Relaxed point defects in SrWO4 (I41/a)

Each is one defect in a periodic cell, named by the atoms that it adds and removes. Nearby atoms may have rearranged, and its site needn't be the most stable one. Unless it was free, the lattice is the bulk crystal's, which may come from another functional.

Fe in place of one Sr atom (FeO40Sr9W10, charge -3, atomic moments summing to 3 μB), loosely relaxed in HSE06:
60
Lattice="-8.1479 -2.716 5.9669 -8.1479 -2.716 -5.9669 2.716 -8.1479 5.9669" pbc="T T T"
Fe -7.868 -3.02 -3.939
O -6.048 -2.805 -3.424
O -7.352 -5.553 -2.334
W -8.096 -4.123 -1.495
Sr -5.432 -6.843 -1.448
O -6.963 -8.711 -0.585
O -9.476 -4.872 -0.582
O -4.03 -4.791 -0.531
O -6.829 -3.29 -0.521
O -3.87 -7.483 0.4
O -12.354 -5.924 0.41
O -9.45 -7.527 0.51
O -6.847 -5.983 0.518
O -4.102 -2.119 0.544
O -1.17 -0.636 0.746
W -13.61 -6.833 1.351
Sr -10.899 -4.086 1.435
Sr -10.858 -9.488 1.486
W -2.682 -6.761 1.473
W -8.169 -6.721 1.474
Sr -5.423 -4.041 1.481
W -2.74 -1.35 1.498
O -8.939 -10.801 2.368
O -12.91 -8.113 2.407
O -3.499 -5.482 2.414
O -8.941 -5.418 2.431
O -1.958 -2.77 2.358
O -1.946 -8.067 2.46
O -7.395 -2.642 2.468
O -7.479 -7.906 2.557
O -0.83 -5.537 3.399
O -11.655 -10.966 3.495
O -10.176 -8.041 3.478
O -11.611 -5.455 3.485
O -6.205 -5.443 3.503
O -4.653 -2.584 3.475
O -6.266 -10.862 3.647
O -4.67 -7.882 3.645
Sr -8.129 -9.47 4.403
W -0.04 -6.788 4.406
Sr -2.705 -4.031 4.418
W -10.849 -12.206 4.5
Sr -2.768 -9.47 4.474
W -10.89 -6.746 4.469
Sr -8.165 -4.021 4.52
W -5.484 -6.66 4.609
O -9.557 -11.396 5.438
O -1.297 -7.543 5.423
O -9.571 -6.009 5.412
O -12.102 -13.022 5.453
O -6.724 -7.625 5.502
O -4.094 -5.94 5.509
O -6.567 -5.089 6.184
O -6.727 -10.302 6.494
O -9.544 -8.7 6.468
O -4.177 -8.719 6.502
W -5.453 -9.518 7.457
Sr -8.135 -6.734 7.454
O -6.235 -8.279 8.469
O -7.389 -10.82 9.454

Fe in place of one Sr atom (FeO40Sr9W10, charge -4, atomic moments summing to 2.1 μB), loosely relaxed in HSE06:
60
Lattice="-8.1479 -2.716 5.9669 -8.1479 -2.716 -5.9669 2.716 -8.1479 5.9669" pbc="T T T"
O -6.135 -2.534 -3.747
O -7.43 -5.403 -2.411
Sr -5.433 -6.813 -1.529
W -8.15 -4.132 -1.397
O -7.055 -8.746 -0.666
O -4.066 -4.804 -0.515
O -6.839 -3.312 -0.481
O -14.536 -5.347 -0.413
O -9.396 -4.917 -0.384
O -1.601 -0.711 0.395
O -9.458 -7.578 0.546
O -4.048 -7.406 0.478
O -6.89 -6.006 0.502
O -4.108 -2.137 0.523
O -12.042 -6.067 0.623
Fe -3.804 -9.254 0.832
W -13.618 -6.748 1.277
Sr -10.957 -9.448 1.513
W -8.195 -6.749 1.49
Sr -10.952 -4.046 1.48
W -2.806 -1.37 1.483
W -2.716 -6.815 1.637
Sr -5.434 -4.084 1.569
O -8.933 -10.874 2.408
O -12.876 -8.029 2.418
O -8.967 -5.465 2.471
O -7.393 -2.63 2.499
O -1.995 -2.643 2.456
O -7.472 -7.941 2.561
O -3.624 -5.572 2.603
O -1.73 -7.904 2.776
O -11.638 -10.871 3.504
O -10.163 -8.068 3.485
O -4.659 -8.027 3.532
O -6.3 -5.508 3.503
O -0.868 -5.433 3.455
O -4.68 -2.717 3.475
O -6.238 -11.059 3.6
O -11.629 -5.422 3.562
W -0.152 -6.829 4.347
Sr -8.137 -9.527 4.423
Sr -2.796 -9.534 4.393
W -10.827 -12.184 4.512
W -10.932 -6.788 4.459
W -5.49 -6.778 4.47
Sr -2.808 -4.011 4.493
Sr -8.15 -4.053 4.57
O -9.333 -11.441 5.307
O -6.726 -7.618 5.449
O -1.368 -7.554 5.449
O -9.629 -6.112 5.463
O -4.257 -5.992 5.495
O -6.678 -10.297 6.461
O -9.58 -8.828 6.547
O -4.168 -8.755 6.481
O -6.88 -5.003 6.552
W -5.44 -9.514 7.471
Sr -8.203 -6.795 7.469
O -6.233 -8.22 8.406
O -7.332 -10.772 9.408
